Relaxed point defects in BaMg2P2 (P-3m1)

Each is one defect in a periodic cell, named by the atoms that it adds and removes. Nearby atoms may have rearranged, and its site needn't be the most stable one. Unless it was free, the lattice is the bulk crystal's, which may come from another functional.

P in place of one Ba atom (Ba9Mg20P21, charge -2, atomic moments summing to 0.4 μB), loosely relaxed in r2SCAN+rVV10:
50
Lattice="-6.533 -3.7718 -7.5792 -10.8884 3.7718 0 4.3553 7.5437 -7.5792" pbc="T T T"
P -8.721 5.058 -13.025
P -4.407 5.136 -12.953
P -13.028 4.935 -12.939
Mg -4.24 2.598 -12.517
Mg -10.956 6.308 -12.312
Mg -6.554 6.345 -12.261
Mg -6.491 1.298 -10.491
Mg -10.874 1.235 -10.43
Mg -13.105 4.992 -10.407
Mg -0.083 4.987 -10.416
Mg -8.741 5.056 -10.428
Mg -4.39 5.059 -10.419
Mg -6.469 8.898 -10.388
P 2.116 6.267 -9.794
P -8.706 2.518 -9.692
P -4.358 2.534 -9.697
P -10.923 6.268 -9.661
P -6.576 6.346 -9.652
P -2.202 6.291 -9.659
P -13.072 2.452 -9.646
P 3.188 6.786 -7.942
Ba -8.628 -0.124 -7.584
Ba -4.395 -0.114 -7.599
Ba -13.164 -0.039 -7.573
Ba -10.875 3.777 -7.584
Ba -6.52 3.78 -7.592
Ba -2.189 3.782 -7.582
Ba 0.093 7.547 -7.551
Ba -4.425 7.69 -7.57
Ba -8.716 7.604 -7.533
P -6.472 1.24 -5.519
P -10.856 1.276 -5.503
P -2.142 1.267 -5.499
P -8.694 5.017 -5.474
P -4.346 5.032 -5.468
P -0.009 5.072 -5.496
P -15.189 1.278 -5.383
Mg -13.012 2.527 -4.798
Mg -8.646 2.489 -4.752
Mg 0.034 2.563 -4.751
Mg -6.529 -1.323 -4.749
Mg -4.314 2.502 -4.74
Mg -6.537 6.246 -4.678
Mg -2.179 6.312 -4.73
Mg -6.491 1.222 -2.895
Mg -2.078 1.291 -2.861
Mg -8.781 4.963 -2.825
P -8.613 2.475 -2.204
P 0.027 2.585 -2.2
P -4.313 2.486 -2.13

Ba in place of one P atom (Ba11Mg20P19, charge +1, atomic moments summing to 0.7 μB), loosely relaxed in r2SCAN+rVV10:
50
Lattice="-6.533 -3.7718 -7.5792 -10.8884 3.7718 0 4.3553 7.5437 -7.5792" pbc="T T T"
P -8.711 4.978 -13.15
P -13.176 5.083 -13.024
P -4.256 5.113 -12.944
Mg -4.412 2.543 -12.287
Mg -10.905 6.272 -12.316
Mg -6.54 6.302 -12.311
Mg -6.571 1.227 -10.474
Mg -10.883 1.281 -10.473
Mg -13.117 4.98 -10.479
Mg -8.727 5.009 -10.482
Mg -6.529 8.815 -10.516
Mg -4.424 4.998 -10.373
Mg 0.068 4.966 -10.421
P -4.425 2.443 -9.719
P -13.07 2.493 -9.722
P -8.703 2.514 -9.69
P -10.899 6.208 -9.748
P -6.619 6.295 -9.74
P 2.235 6.272 -9.704
Ba -2.159 6.306 -7.843
Ba -6.49 -3.694 -7.581
Ba -13.048 -0.062 -7.627
Ba -4.384 -0.067 -7.579
Ba -8.631 0.055 -7.568
Ba -2.217 3.212 -7.593
Ba -10.884 3.704 -7.611
Ba -6.484 3.803 -7.596
Ba -8.835 7.569 -7.626
Ba -4.857 7.806 -7.599
Ba 0.491 7.836 -7.565
P -4.305 5.084 -5.568
P -0.069 5.071 -5.561
P -10.867 1.24 -5.524
P -8.712 5.043 -5.521
P -15.233 1.24 -5.448
P -2.161 1.154 -5.445
P -6.49 1.272 -5.443
Mg -13.046 2.448 -4.736
Mg -8.693 2.53 -4.747
Mg -4.323 2.532 -4.737
Mg 0.013 2.507 -4.749
Mg -6.555 6.282 -4.745
Mg -2.18 6.299 -4.642
Mg -6.464 -1.218 -4.533
Mg -2.139 1.242 -2.905
Mg -8.717 5.038 -2.908
Mg -6.502 1.382 -2.839
P -0.006 2.509 -2.154
P -8.741 2.555 -2.163
P -4.278 2.58 -2.159

Ba in place of one P atom (Ba11Mg20P19, charge +3, atomic moments summing to 0.5 μB), relaxed in r2SCAN+rVV10:
50
Lattice="-6.533 -3.7718 -7.5792 -10.8884 3.7718 0 4.3553 7.5437 -7.5792" pbc="T T T"
P -8.683 4.933 -13.048
P -4.334 4.946 -12.957
Mg -10.877 6.163 -12.281
Mg -6.527 6.256 -12.251
Mg -4.329 2.373 -12.227
Mg 0.127 4.808 -10.529
Mg -6.537 1.195 -10.385
Mg -4.521 4.791 -10.419
Mg -13.042 4.929 -10.389
Mg -8.67 4.963 -10.416
Mg -6.588 8.758 -10.415
Mg -10.731 1.299 -10.349
Ba -2.26 7.913 -9.953
P -13.072 2.319 -9.688
P -10.874 6.18 -9.667
P 2.081 6.22 -9.661
P -6.622 -1.29 -9.605
P -4.326 2.392 -9.63
P -8.645 2.501 -9.63
P -6.465 6.269 -9.647
Ba -4.325 -0.074 -7.565
Ba -6.547 11.202 -7.598
Ba -13.05 -0.082 -7.482
Ba -8.719 -0.036 -7.543
Ba -10.872 3.704 -7.547
Ba -6.504 3.698 -7.523
Ba -2.164 3.699 -7.524
Ba -8.734 7.44 -7.534
Ba -4.496 7.473 -7.315
Ba 0.158 7.475 -7.33
P -15.205 1.128 -5.504
P -2.116 1.174 -5.455
P -10.942 1.177 -5.442
P -6.534 1.214 -5.376
P -8.653 4.899 -5.354
P 0.021 4.941 -5.422
P -6.546 8.737 -5.417
P -4.436 4.896 -5.328
Mg -6.457 -1.471 -4.971
Mg -8.862 2.367 -4.72
Mg -4.209 2.355 -4.72
Mg -13.071 2.471 -4.708
Mg -0.006 2.454 -4.655
Mg -2.148 6.199 -4.681
Mg -6.566 6.294 -4.673
Mg -6.533 3.518 -3.528
Mg -2.194 1.194 -2.824
Mg -8.891 5.065 -2.77
P -4.401 2.54 -2.113
P -8.733 2.575 -2.121

Ba in place of one P atom (Ba11Mg20P19, charge +5), loosely relaxed in r2SCAN+rVV10:
50
Lattice="-6.533 -3.7718 -7.5792 -10.8884 3.7718 0 4.3553 7.5437 -7.5792" pbc="T T T"
P -8.693 4.936 -13.067
P -4.33 4.98 -12.953
Mg -4.298 2.349 -12.271
Mg -10.899 6.143 -12.295
Mg -6.568 6.314 -12.288
Mg -4.818 4.659 -10.526
Mg 0.437 4.669 -10.548
Mg -6.531 1.194 -10.394
Mg -10.717 1.3 -10.393
Mg -13.026 4.914 -10.424
Mg -8.678 4.957 -10.429
Mg -6.563 8.766 -10.44
P -13.061 2.301 -9.717
P -4.298 2.399 -9.658
P -8.64 2.503 -9.657
P -10.881 6.165 -9.664
P -6.481 6.283 -9.658
P 2.119 6.255 -9.656
P -6.618 -1.294 -9.588
Ba -4.281 -0.061 -7.625
Ba -8.785 0.007 -7.616
Ba -10.852 3.692 -7.56
Ba -6.527 11.159 -7.639
Ba -13.085 -0.069 -7.48
Ba -2.152 3.629 -7.456
Ba -6.523 3.682 -7.527
Ba -8.739 7.422 -7.512
Ba -4.528 7.467 -7.307
Ba 0.207 7.537 -7.31
P -10.956 1.207 -5.46
P -6.54 1.2 -5.478
P -2.113 1.209 -5.477
P -6.53 8.725 -5.453
P -15.234 1.184 -5.414
P -4.405 4.901 -5.381
P 0.028 4.958 -5.446
Mg -6.504 -1.4 -5.307
P -8.636 4.887 -5.348
Mg -8.855 2.37 -4.753
Mg -4.24 2.353 -4.754
Mg -13.045 2.535 -4.727
Mg 0.015 2.459 -4.658
Mg -2.127 6.213 -4.68
Mg -6.562 6.288 -4.695
Mg -6.547 3.583 -3.492
Mg -2.201 1.232 -2.845
Mg -8.9 5.047 -2.779
Ba -6.598 0.293 -2.614
P -4.454 2.505 -2.151
P -8.674 2.51 -2.14

Ba in place of one P atom (Ba11Mg20P19, charge -1), loosely relaxed in r2SCAN+rVV10:
50
Lattice="-6.533 -3.7718 -7.5792 -10.8884 3.7718 0 4.3553 7.5437 -7.5792" pbc="T T T"
P -8.728 4.962 -13.166
P -13.185 5.07 -12.926
P -4.233 5.086 -12.931
Mg -6.548 6.233 -12.352
Mg -10.918 6.271 -12.306
Mg -4.372 2.538 -12.16
Mg -10.883 1.215 -10.454
Mg -8.781 4.958 -10.517
Mg -6.512 8.751 -10.535
Mg -6.538 1.207 -10.409
Mg -13.112 4.986 -10.373
Mg 0.09 4.992 -10.391
Mg -4.395 5.054 -10.331
P -6.685 6.253 -9.799
P -13.078 2.445 -9.681
P -8.721 2.456 -9.712
P -10.909 6.189 -9.731
P -8.566 10.017 -9.746
P -4.404 2.448 -9.61
Ba -2.152 6.899 -8.398
Ba -13.082 -0.06 -7.568
Ba -8.667 -0.025 -7.583
Ba -4.357 -0.036 -7.561
Ba -10.871 3.746 -7.627
Ba -2.14 3.661 -7.56
Ba -6.528 3.81 -7.624
Ba -8.801 7.578 -7.622
Ba -17.352 0.04 -7.548
Ba -5.01 7.698 -7.521
Ba 0.587 7.516 -7.35
P -6.497 1.305 -5.578
P -10.866 1.221 -5.548
P -2.136 1.226 -5.49
P -8.719 5.036 -5.481
P -4.346 5.071 -5.509
P -15.21 1.246 -5.445
P 0.045 5.012 -5.413
Mg -13.035 2.473 -4.754
Mg -8.76 2.529 -4.823
Mg -4.274 2.522 -4.802
Mg -2.143 6.254 -4.76
Mg 0.012 2.517 -4.725
Mg -6.573 6.278 -4.676
Mg -6.472 -1.212 -4.523
Mg -6.582 1.603 -3.121
Mg -2.144 1.192 -2.895
Mg -8.737 5.012 -2.86
P -8.72 2.497 -2.157
P -4.377 2.384 -2.123
P -0.024 2.474 -2.111

Ba in place of one P atom (Ba11Mg20P19, charge -3), loosely relaxed in r2SCAN+rVV10:
50
Lattice="-6.533 -3.7718 -7.5792 -10.8884 3.7718 0 4.3553 7.5437 -7.5792" pbc="T T T"
Ba -13.032 7.503 -15.13
P -8.727 4.983 -13.119
P -13.184 5.065 -12.913
P -4.243 5.083 -12.93
Mg -6.542 6.233 -12.321
Mg -10.914 6.286 -12.29
Mg -4.379 2.541 -12.173
Mg -8.779 4.959 -10.481
Mg -6.501 8.719 -10.478
Mg -10.907 1.217 -10.412
Mg -6.551 1.217 -10.4
Mg -13.113 5.01 -10.357
Mg 0.035 4.992 -10.38
Mg -4.362 5.04 -10.307
P -6.666 6.236 -9.774
P -8.582 10.016 -9.778
P -13.105 2.45 -9.66
P -8.739 2.46 -9.706
P -10.919 6.193 -9.712
P -4.408 2.449 -9.606
Ba -2.159 7.061 -8.597
Ba -13.073 -0.113 -7.559
Ba -8.686 -0.055 -7.603
Ba -4.367 -0.046 -7.576
Ba -10.876 3.779 -7.62
Ba -6.507 3.858 -7.624
Ba -2.156 3.912 -7.604
Ba -8.798 7.585 -7.615
Ba 0.566 7.505 -7.391
Ba -4.873 7.567 -7.387
P -6.487 1.292 -5.65
P -15.208 1.247 -5.479
P -10.871 1.21 -5.542
P -2.131 1.238 -5.506
P -8.72 5.004 -5.451
P -4.406 5.018 -5.412
P 0.026 5.013 -5.396
Mg -13.035 2.466 -4.764
Mg -8.778 2.494 -4.823
Mg -4.248 2.523 -4.832
Mg -2.191 6.27 -4.81
Mg 0.021 2.516 -4.737
Mg -6.453 -1.188 -4.555
Mg -6.597 6.268 -4.647
Mg -6.496 1.644 -3.215
Mg -2.149 1.183 -2.898
Mg -8.741 4.957 -2.834
P -8.669 2.394 -2.158
P -4.348 2.43 -2.144
P -0.023 2.459 -2.113

Ba in place of one P atom (Ba11Mg20P19, charge +2, atomic moments summing to 0.4 μB), loosely relaxed in r2SCAN+rVV10:
50
Lattice="-6.533 -3.7718 -7.5792 -10.8884 3.7718 0 4.3553 7.5437 -7.5792" pbc="T T T"
P -8.72 4.975 -13.183
P -13.215 5.093 -12.988
P -4.221 5.124 -12.916
Mg -10.922 6.276 -12.315
Mg -6.548 6.291 -12.319
Mg -4.413 2.548 -12.244
Mg -6.576 1.23 -10.473
Mg -10.896 1.259 -10.478
Mg -13.121 4.98 -10.454
Mg -8.75 4.993 -10.497
Mg -6.52 8.773 -10.515
Mg -4.467 4.988 -10.377
Mg 0.124 4.964 -10.433
P -4.419 2.447 -9.68
P -13.074 2.473 -9.711
P -8.721 2.488 -9.723
P -10.915 6.21 -9.742
P -6.644 6.273 -9.75
P 2.276 6.265 -9.698
Ba -2.171 6.515 -7.974
Ba -6.449 -3.696 -7.551
Ba -4.394 -0.081 -7.573
Ba -13.069 -0.038 -7.576
Ba -8.623 0.071 -7.57
Ba -2.187 3.331 -7.563
Ba -10.842 3.713 -7.61
Ba -6.547 3.792 -7.608
Ba -8.851 7.53 -7.616
Ba -4.992 7.758 -7.484
Ba 0.617 7.801 -7.463
P -4.315 5.081 -5.593
P -0.071 5.095 -5.582
P -10.865 1.23 -5.522
P -2.146 1.176 -5.472
P -6.485 1.293 -5.496
P -8.716 5.028 -5.498
P -15.212 1.247 -5.439
Mg -8.726 2.512 -4.768
Mg -4.285 2.524 -4.768
Mg 0.02 2.509 -4.752
Mg -13.024 2.46 -4.735
Mg -6.582 6.273 -4.712
Mg -2.192 6.29 -4.685
Mg -6.432 -1.204 -4.558
Mg -6.492 1.519 -2.999
Mg -2.132 1.219 -2.916
Mg -8.713 5.001 -2.894
P -0.005 2.492 -2.153
P -8.702 2.45 -2.129
P -4.306 2.51 -2.138

Ba in place of one P atom (Ba11Mg20P19, charge +4, atomic moments summing to 0.2 μB), loosely relaxed in r2SCAN+rVV10:
50
Lattice="-6.533 -3.7718 -7.5792 -10.8884 3.7718 0 4.3553 7.5437 -7.5792" pbc="T T T"
P -8.69 4.932 -13.043
P -4.347 4.952 -12.963
Mg -10.885 6.154 -12.258
Mg -6.541 6.265 -12.251
Mg -4.324 2.362 -12.231
Mg 0.196 4.758 -10.46
Mg -6.534 1.187 -10.373
Mg -10.72 1.316 -10.362
Mg -4.554 4.765 -10.441
Mg -13.038 4.923 -10.393
Mg -8.666 4.959 -10.406
Mg -6.575 8.745 -10.412
P -13.069 2.307 -9.693
P -6.627 -1.301 -9.579
P -4.316 2.386 -9.633
P -8.642 2.503 -9.63
P -10.874 6.155 -9.644
P 2.093 6.229 -9.636
P -6.458 6.261 -9.641
Ba -4.309 -0.068 -7.578
Ba -8.766 -0.009 -7.575
Ba -6.541 11.17 -7.609
Ba -10.861 3.691 -7.528
Ba -6.511 3.685 -7.529
Ba -2.153 3.659 -7.493
Ba -8.736 7.424 -7.513
Ba -13.082 -0.066 -7.449
Ba -4.508 7.457 -7.31
Ba 0.173 7.482 -7.312
P -15.243 1.169 -5.406
P -10.949 1.185 -5.43
P -6.537 1.201 -5.449
P -2.123 1.182 -5.446
P -4.413 4.909 -5.352
P 0.023 4.938 -5.414
P -6.534 8.737 -5.427
P -8.635 4.889 -5.331
Mg -6.522 -1.443 -5.15
Mg -8.852 2.364 -4.723
Mg -4.226 2.373 -4.733
Mg -13.07 2.489 -4.682
Mg -2.131 6.208 -4.66
Mg -6.563 6.306 -4.679
Mg -0.004 2.449 -4.642
Mg -6.55 3.606 -3.49
Mg -2.206 1.207 -2.818
Mg -8.905 5.059 -2.759
Ba -6.561 0.389 -2.535
P -8.696 2.541 -2.113
P -4.423 2.555 -2.125

Ba in place of one P atom (Ba11Mg20P19, charge -2, atomic moments summing to 0.4 μB), loosely relaxed in r2SCAN+rVV10:
50
Lattice="-6.533 -3.7718 -7.5792 -10.8884 3.7718 0 4.3553 7.5437 -7.5792" pbc="T T T"
Ba -12.995 7.505 -15.136
P -8.729 4.956 -13.139
P -13.19 5.061 -12.907
P -4.23 5.082 -12.93
Mg -6.545 6.225 -12.324
Mg -10.919 6.277 -12.292
Mg -4.377 2.544 -12.158
Mg -8.779 4.96 -10.488
Mg -6.507 8.727 -10.489
Mg -10.901 1.222 -10.421
Mg -6.552 1.214 -10.4
Mg -13.112 4.996 -10.358
Mg 0.052 4.984 -10.375
Mg -4.369 5.048 -10.307
P -6.673 6.24 -9.776
P -8.582 10.02 -9.767
P -13.1 2.447 -9.661
P -8.734 2.462 -9.703
P -10.916 6.182 -9.716
P -4.41 2.445 -9.603
Ba -2.165 7.023 -8.527
Ba -13.087 -0.087 -7.567
Ba -4.375 -0.054 -7.575
Ba -8.672 -0.037 -7.602
Ba -10.866 3.77 -7.619
Ba -6.511 3.835 -7.627
Ba -2.146 3.817 -7.636
Ba -8.806 7.565 -7.63
Ba 0.617 7.51 -7.41
Ba -4.943 7.628 -7.445
P -6.499 1.295 -5.608
P -15.208 1.243 -5.458
P -10.877 1.207 -5.539
P -2.133 1.242 -5.512
P -8.719 5.014 -5.468
P -4.383 5.04 -5.446
P 0.02 5.034 -5.411
Mg -13.037 2.472 -4.756
Mg -8.782 2.506 -4.823
Mg -4.26 2.524 -4.822
Mg -2.183 6.263 -4.766
Mg 0.022 2.52 -4.737
Mg -6.596 6.267 -4.652
Mg -6.453 -1.207 -4.541
Mg -6.517 1.671 -3.176
Mg -2.139 1.189 -2.905
Mg -8.739 4.972 -2.848
P -8.687 2.429 -2.162
P -4.345 2.428 -2.132
P -0.017 2.465 -2.117

Mg in place of one P atom (Ba10Mg21P19, charge +1, atomic moments summing to 0.5 μB), loosely relaxed in r2SCAN+rVV10:
50
Lattice="-6.533 -3.7718 -7.5792 -10.8884 3.7718 0 4.3553 7.5437 -7.5792" pbc="T T T"
P -8.7 5.03 -13.082
P -4.326 5.056 -12.974
Mg -4.335 2.469 -12.288
Mg -10.897 6.253 -12.306
Mg -6.568 6.342 -12.298
Mg 0.264 4.871 -10.458
Mg -8.727 4.998 -10.457
Mg -6.557 1.235 -10.44
Mg -10.871 1.278 -10.448
Mg -4.668 4.859 -10.425
Mg -13.065 4.998 -10.44
Mg -6.52 8.81 -10.447
P -6.541 -1.268 -9.671
P -4.376 2.443 -9.688
P -13.063 2.498 -9.689
P -8.697 2.515 -9.697
P -10.885 6.215 -9.703
P -6.617 6.307 -9.694
P 2.232 6.295 -9.683
Mg -2.199 6.241 -9.648
Ba -13.062 -0.003 -7.588
Ba -8.715 0.043 -7.622
Ba -4.314 0.012 -7.623
Ba -10.883 3.764 -7.599
Ba -6.515 3.792 -7.566
Ba -8.744 7.548 -7.572
Ba -2.177 3.652 -7.517
Ba -4.449 7.577 -7.529
Ba 0.103 7.585 -7.513
P -15.225 1.261 -5.451
P -10.885 1.27 -5.483
P -6.514 1.297 -5.485
P -2.156 1.25 -5.461
P -8.707 5.039 -5.473
P -4.337 5.041 -5.476
P 0.007 5.036 -5.474
P -6.538 8.793 -5.468
Mg -6.479 -1.199 -4.94
Mg -13.028 2.544 -4.728
Mg -8.742 2.538 -4.736
Mg -4.303 2.532 -4.727
Mg 0.021 2.511 -4.702
Mg -6.532 6.267 -4.707
Mg -2.163 6.287 -4.738
Mg -2.169 1.257 -2.859
Mg -6.526 1.53 -2.91
Mg -8.718 5.041 -2.863
P -8.735 2.547 -2.124
P -4.317 2.548 -2.113
Ba -10.874 3.748 -0.028

Mg in place of one P atom (Ba10Mg21P19, charge +3), loosely relaxed in r2SCAN+rVV10:
50
Lattice="-6.533 -3.7718 -7.5792 -10.8884 3.7718 0 4.3553 7.5437 -7.5792" pbc="T T T"
P -8.626 5.035 -13.051
P -13.041 5.177 -12.955
P -4.256 5.009 -12.937
Mg -4.506 2.415 -12.32
Mg -10.69 6.242 -12.319
Mg -6.531 6.367 -12.264
Mg -2.164 3.734 -11.415
Mg -10.869 1.292 -10.408
Mg -6.574 1.275 -10.429
Mg -13.058 4.861 -10.359
Mg -8.68 5.028 -10.418
Mg -4.583 5.03 -10.402
Mg 0.181 5.095 -10.393
Mg -6.54 8.844 -10.416
P -6.537 -1.204 -9.67
P -8.701 2.555 -9.663
P -4.264 2.564 -9.739
P -10.983 6.375 -9.739
P -13.066 2.474 -9.636
P -6.57 6.346 -9.636
P 2.196 6.348 -9.638
Ba -6.502 -3.702 -7.625
Ba -8.705 0.056 -7.555
Ba -8.722 7.558 -7.552
Ba -13.052 0.027 -7.541
Ba -4.376 0.025 -7.545
Ba -10.875 3.796 -7.542
Ba -6.542 3.806 -7.525
Ba -2.206 3.769 -7.496
Ba -4.375 7.604 -7.529
Ba 0.041 7.621 -7.539
P -2.184 1.285 -5.458
P -0.054 5.037 -5.492
P -8.703 5.084 -5.451
P -4.353 5.09 -5.458
P -4.466 -2.508 -5.352
P -10.901 1.297 -5.444
P -6.536 1.342 -5.407
Mg 0.006 2.529 -4.696
Mg -13.048 2.571 -4.685
Mg -8.764 2.578 -4.698
Mg -4.311 2.572 -4.689
Mg -6.533 6.286 -4.675
Mg -2.184 6.313 -4.696
Mg -6.548 -1.043 -4.587
Mg -6.534 1.588 -2.878
Mg -2.176 1.313 -2.841
Mg -8.727 5.066 -2.841
P -8.738 2.54 -2.073
P -4.34 2.554 -2.065

Mg in place of one P atom (Ba10Mg21P19, charge +5), loosely relaxed in r2SCAN+rVV10:
50
Lattice="-6.533 -3.7718 -7.5792 -10.8884 3.7718 0 4.3553 7.5437 -7.5792" pbc="T T T"
P -8.62 5.041 -13.063
P -13.035 5.136 -12.977
P -4.195 5.022 -12.842
Mg -4.471 2.305 -12.321
Mg -10.729 6.139 -12.328
Mg -6.585 6.451 -12.26
Mg -2.183 3.698 -11.519
Mg -4.972 4.772 -10.49
Mg 0.553 4.813 -10.466
Mg -10.865 1.31 -10.408
Mg -6.599 1.278 -10.419
Mg -13.04 4.832 -10.377
Mg -8.695 5.024 -10.416
Mg -6.537 8.862 -10.401
P -8.698 2.572 -9.659
P -4.221 2.552 -9.741
P -11.008 6.334 -9.728
P -6.53 -1.189 -9.633
P -13.062 2.466 -9.628
P -6.62 6.362 -9.631
P 2.215 6.364 -9.613
Ba -8.719 0.094 -7.585
Ba -4.332 0.057 -7.586
Ba -13.068 0.06 -7.523
Ba -10.89 3.813 -7.54
Ba -6.555 3.814 -7.472
Ba -8.738 7.544 -7.491
Ba -4.402 7.588 -7.522
Ba 0.126 7.649 -7.471
Ba -2.197 3.736 -7.44
P -0.055 5.048 -5.483
P -4.339 5.096 -5.459
P -10.929 1.331 -5.435
P -2.171 1.314 -5.442
P -6.536 1.395 -5.399
P -8.713 5.084 -5.427
P -4.516 -2.506 -5.249
Mg -6.535 -0.991 -4.87
Mg 0.02 2.537 -4.668
Mg -8.816 2.597 -4.696
Mg -4.271 2.59 -4.695
Mg -13.014 2.662 -4.672
Mg -6.532 6.247 -4.659
Mg -2.185 6.324 -4.691
Mg -6.535 1.878 -2.944
Mg -2.164 1.345 -2.824
Mg -8.726 5.077 -2.826
P -8.743 2.543 -2.051
P -4.331 2.562 -2.044
Ba 0.025 0.057 -0.078

Mg in place of one P atom (Ba10Mg21P19, charge -1, atomic moments summing to 0.5 μB), relaxed in r2SCAN+rVV10:
50
Lattice="-6.533 -3.7718 -7.5792 -10.8884 3.7718 0 4.3553 7.5437 -7.5792" pbc="T T T"
P -13.087 5.032 -13.042
P -8.704 5.027 -13.022
P -4.365 5.04 -13.04
Mg -4.367 2.481 -12.3
Mg -10.89 6.245 -12.305
Mg -6.549 6.302 -12.3
Mg -10.86 1.272 -10.451
Mg -4.506 4.891 -10.452
Mg 0.123 4.887 -10.477
Mg -6.525 8.806 -10.458
Mg -6.566 1.215 -10.444
Mg -13.082 5.004 -10.441
Mg -8.712 4.996 -10.441
P -4.404 2.421 -9.693
P -13.07 2.49 -9.696
P -8.698 2.506 -9.691
P -10.881 6.205 -9.699
P -6.578 6.293 -9.696
P 2.204 6.268 -9.713
Mg -2.186 6.316 -9.49
Ba -13.055 -0.097 -7.61
Ba -8.701 -0.001 -7.579
Ba -4.348 -0.032 -7.59
Ba -10.886 3.737 -7.602
Ba -2.186 3.658 -7.553
Ba -6.513 3.791 -7.582
Ba -8.736 7.542 -7.595
Ba 0.077 7.573 -7.559
Ba -6.541 11.308 -7.588
Ba -4.44 7.586 -7.548
P -15.213 1.228 -5.504
P -10.88 1.249 -5.491
P -2.162 1.229 -5.47
P -6.51 1.276 -5.479
P -8.709 5.034 -5.49
P -4.35 5.034 -5.466
P 0.004 5.007 -5.461
Mg -6.507 -1.265 -4.766
Mg -2.163 6.282 -4.76
Mg -13.049 2.498 -4.75
Mg -8.713 2.524 -4.736
Mg -4.327 2.524 -4.723
Mg 0.007 2.502 -4.723
Mg -6.529 6.274 -4.724
Mg -2.168 1.242 -2.874
Mg -8.731 5.042 -2.873
Mg -6.53 1.445 -2.821
P -0.013 2.495 -2.113
P -8.774 2.589 -2.146
P -4.276 2.575 -2.134

Mg in place of one P atom (Ba10Mg21P19, charge -3), relaxed in r2SCAN+rVV10:
50
Lattice="-6.533 -3.7718 -7.5792 -10.8884 3.7718 0 4.3553 7.5437 -7.5792" pbc="T T T"
Ba -2.189 3.774 -15.151
P -8.711 5.022 -13.026
P -4.355 5.061 -13.013
Mg -4.384 2.506 -12.295
Mg -10.902 6.256 -12.309
Mg -6.556 6.292 -12.299
Mg -6.509 8.817 -10.461
Mg -6.566 1.209 -10.444
Mg -10.859 1.271 -10.447
Mg -4.495 4.945 -10.377
Mg 0.108 4.922 -10.42
Mg -13.1 4.988 -10.442
Mg -8.741 4.991 -10.449
P -4.424 2.4 -9.707
P -13.077 2.478 -9.699
P -8.697 2.504 -9.695
P -10.901 6.163 -9.723
P -6.656 6.326 -9.712
P 2.265 6.297 -9.713
Mg -2.18 6.246 -9.409
Ba -13.06 -0.104 -7.628
Ba -8.681 -0.009 -7.565
Ba -4.346 -0.023 -7.59
Ba -2.201 3.608 -7.627
Ba -10.895 3.759 -7.604
Ba -6.468 3.836 -7.609
Ba -8.789 7.573 -7.616
Ba -4.432 7.589 -7.564
Ba 0.101 7.568 -7.607
P -15.194 1.219 -5.493
P -10.867 1.248 -5.497
P -6.507 1.285 -5.505
P -8.71 5.038 -5.491
P -0.005 5.006 -5.452
P -6.573 8.801 -5.468
P -2.158 1.218 -5.443
P -4.362 5.028 -5.438
Mg -8.693 2.526 -4.754
Mg -2.167 6.273 -4.795
Mg -6.473 -1.25 -4.709
Mg -13.047 2.49 -4.741
Mg -4.325 2.526 -4.726
Mg -0.001 2.512 -4.733
Mg -6.534 6.279 -4.733
Mg -2.152 1.243 -2.861
Mg -8.734 5.036 -2.871
Mg -6.511 1.371 -2.827
P -8.745 2.581 -2.165
P -0.005 2.499 -2.12
P -4.272 2.575 -2.137

Mg in place of one P atom (Ba10Mg21P19, charge +2, atomic moments summing to 0.3 μB), loosely relaxed in r2SCAN+rVV10:
50
Lattice="-6.533 -3.7718 -7.5792 -10.8884 3.7718 0 4.3553 7.5437 -7.5792" pbc="T T T"
P -8.701 5.041 -13.07
P -4.296 5.067 -12.936
Mg -4.322 2.452 -12.284
Mg -10.912 6.252 -12.322
Mg -6.568 6.361 -12.3
Mg 0.343 4.875 -10.553
Mg -8.738 5.019 -10.451
Mg -6.529 8.797 -10.454
Mg -6.564 1.232 -10.433
Mg -10.874 1.284 -10.442
Mg -4.787 4.778 -10.443
Mg -13.071 5 -10.446
P -4.38 2.428 -9.679
P -13.057 2.499 -9.681
P -8.704 2.529 -9.693
Mg -2.334 6.198 -9.742
P -10.926 6.296 -9.705
P -6.621 6.312 -9.686
P 2.211 6.301 -9.678
Ba -13.064 -0.003 -7.574
Ba -4.328 -0.012 -7.62
Ba -8.687 0.053 -7.611
Ba -10.857 3.787 -7.592
Ba -2.184 3.658 -7.466
Ba -6.544 3.792 -7.545
Ba -8.747 7.522 -7.545
Ba -4.464 7.571 -7.473
Ba 0.106 7.609 -7.472
P -15.201 1.256 -5.482
P -10.889 1.279 -5.489
P -6.502 1.312 -5.497
P -2.142 1.261 -5.461
P -8.705 5.025 -5.453
P -4.338 5.036 -5.459
P 0.009 5.046 -5.474
P -6.54 8.783 -5.468
Mg -6.429 -1.179 -5.001
Mg -13.008 2.571 -4.75
Mg -8.752 2.522 -4.746
Mg -4.277 2.536 -4.732
Mg 0.036 2.509 -4.693
Mg -6.537 6.256 -4.694
Mg -2.164 6.297 -4.727
Mg -6.48 1.592 -2.978
Mg -2.164 1.26 -2.858
Mg -8.704 5.019 -2.854
P -8.71 2.467 -2.12
P -4.315 2.537 -2.103
P -0.003 2.488 -2.082
Ba -10.848 3.759 -0.014
